Relaxed structures: P2/c InNbO4(110) on R-3c NaNO3(10-14)

1 cell of InNbO4(110) on 1 of NaNO3(10-14), with [001] along [1-210]; the film is strained by +4.5% and −2.2% in the plane and −0.9% along its normal. The learned potential PET-MAD placed the film on the substrate, for up to three pairs of terminations. DFT then relaxed up to 6 Å on each side of the interface, with the rest of the substrate held and the rest of the film rigid, and the same atoms of each slab alone.

The interface (10 In, 14 N, 14 Na, 10 Nb and 82 O atoms), relaxed in r2SCAN+rVV10:
130
Lattice="5.0344 0 0 0 7.8798 0 0 0 51.84" pbc="T T F"
O 3.165 1.678 6.527
O 1.847 5.631 6.519
O 1.252 2.44 7.186
N 2.507 2.457 7.226
N 2.509 6.4 7.226
O 3.764 6.378 7.184
Na 5.019 0.474 7.324
Na 0.002 4.418 7.319
O 3.083 3.282 7.981
O 1.935 7.218 7.99
O 4.383 0.909 9.533
O 0.644 4.844 9.53
O 1.242 1.679 10.242
O 3.786 5.618 10.239
N 5.027 1.691 10.264
Na 2.523 3.64 10.252
N 0.001 5.628 10.261
Na 2.505 7.581 10.253
O 4.421 2.485 11.012
O 0.608 6.421 11.01
O 3.146 0.12 12.508
O 1.888 4.06 12.508
O 1.259 0.924 13.243
N 2.517 0.924 13.243
Na 0 2.894 13.243
N 2.517 4.864 13.243
O 3.776 4.864 13.243
Na 0 6.833 13.243
O 3.146 1.727 13.979
O 1.888 5.667 13.979
O 0.629 3.336 15.451
O 4.405 7.276 15.451
N 0 0.2 16.187
O 1.258 0.2 16.187
Na 2.517 2.17 16.187
N 0 4.14 16.187
O 3.776 4.14 16.187
Na 2.517 6.11 16.187
O 4.405 1.004 16.922
O 0.629 4.944 16.922
O 1.888 2.613 18.395
O 3.146 6.553 18.395
Na 0 1.447 19.13
N 2.517 3.417 19.13
O 3.776 3.417 19.13
Na 0 5.387 19.13
O 1.259 7.357 19.13
N 2.517 7.357 19.13
O 3.146 0.281 19.866
O 1.888 4.221 19.866
O 0.603 1.866 21.352
O 4.446 5.808 21.353
Na 2.508 0.746 22.121
N 0.009 2.674 22.101
O 3.793 2.696 22.133
Na 2.525 4.673 22.088
O 1.249 6.644 22.143
N 5.033 6.622 22.1
O 0.667 3.454 22.822
O 4.37 7.409 22.809
O 3 4.991 24.319
O 2.026 1.153 24.4
Na 0.029 0.096 24.972
Na 5.022 4.061 24.989
N 2.562 5.858 25.119
N 2.511 1.949 25.235
O 3.759 2.046 25.337
O 1.311 5.945 25.282
O 3.33 6.607 25.727
O 1.765 2.666 25.937
O 0.401 0.125 27.168
O 4.838 4.385 27.213
In 0.086 2.262 27.719
Nb 0.345 6.172 27.77
O 2.03 5.738 28.215
O 3.303 1.556 28.359
O 4.546 6.425 29.421
O 1.079 2.571 29.524
Nb 2.699 1.502 30.089
In 2.77 5.464 30.14
O 3.644 3.541 30.309
O 1.969 7.654 30.294
O 4.317 1.217 31.135
O 0.99 4.949 31.185
Nb 0.222 3.245 31.34
In 0.208 7.205 31.393
O 1.8 2.168 31.896
O 3.539 6.107 32.069
O 4.521 3.285 33.088
O 1.176 7.217 33.248
In 2.795 2.209 33.753
Nb 2.758 6.112 33.804
O 3.717 0.3 33.984
O 2.017 4.394 33.958
O 4.359 5.836 34.84
O 1.023 1.735 34.867
Nb 0.28 0.019 35.023
In 0.243 3.925 35.075
O 1.867 6.794 35.576
O 3.555 2.847 35.741
O 4.571 0.032 36.771
O 1.226 3.965 36.932
In 2.845 6.836 37.436
Nb 2.808 2.86 37.487
O 2.067 1.142 37.641
O 3.767 4.927 37.668
O 4.409 2.583 38.523
O 1.073 6.362 38.551
Nb 0.33 4.646 38.706
In 0.293 0.673 38.758
O 1.916 3.542 39.259
O 3.605 7.475 39.425
O 4.585 4.648 40.441
O 1.29 0.706 40.608
In 2.88 3.55 41.108
Nb 2.871 7.507 41.175
O 2.088 5.81 41.326
O 3.811 1.667 41.382
O 1.119 3.099 42.2
O 4.492 7.212 42.189
Nb 0.4 1.37 42.41
In 0.317 5.286 42.376
O 2.037 0.323 42.979
O 3.557 4.358 43.057
O 4.869 1.298 44.16
O 1.004 4.947 44.312
Nb 2.727 4.605 44.719
In 3.034 0.643 44.781
O 2.746 2.805 45.35
O 3.183 6.412 45.287

The strained slab of P2/c InNbO4(110) alone (10 In, 10 Nb and 40 O atoms), relaxed in r2SCAN+rVV10:
60
Lattice="5.0344 0 0 0 7.8798 0 0 0 32" pbc="T T F"
O 0.323 0.075 6.894
O 4.915 4.344 6.971
In 0.041 2.236 7.466
Nb 0.334 6.154 7.527
O 2.055 5.809 7.935
O 3.236 1.589 8.086
O 4.547 6.405 9.189
O 1.035 2.554 9.276
Nb 2.669 1.508 9.838
In 2.746 5.473 9.875
O 1.951 7.658 10.049
O 3.612 3.545 10.06
O 4.288 1.214 10.874
O 0.977 4.942 10.932
Nb 0.194 3.247 11.083
In 0.184 7.206 11.143
O 1.773 2.164 11.641
O 3.515 6.104 11.816
O 4.497 3.282 12.833
O 1.153 7.215 12.994
In 2.772 2.207 13.498
Nb 2.735 6.11 13.55
O 3.693 0.297 13.73
O 1.993 4.392 13.703
O 0.999 1.733 14.613
O 4.335 5.833 14.586
Nb 0.256 0.017 14.768
In 0.22 3.923 14.82
O 1.843 6.792 15.321
O 3.532 2.845 15.487
O 4.547 0.03 16.516
O 1.202 3.963 16.677
Nb 2.784 2.858 17.233
In 2.822 6.834 17.181
O 2.043 1.14 17.386
O 3.743 4.925 17.413
O 4.385 2.581 18.269
O 1.049 6.36 18.296
In 0.269 0.671 18.503
Nb 0.306 4.644 18.452
O 1.893 3.54 19.004
O 3.582 7.472 19.17
O 4.562 4.645 20.186
O 1.267 0.704 20.353
In 2.857 3.548 20.854
Nb 2.847 7.505 20.92
O 3.787 1.665 21.127
O 2.065 5.808 21.072
O 1.096 3.097 21.946
O 4.468 7.21 21.934
In 0.293 5.284 22.121
Nb 0.377 1.368 22.156
O 2.013 0.321 22.724
O 3.533 4.356 22.802
O 4.845 1.295 23.905
O 0.981 4.944 24.057
In 3.011 0.64 24.526
Nb 2.704 4.603 24.464
O 3.159 6.409 25.032
O 2.723 2.803 25.095
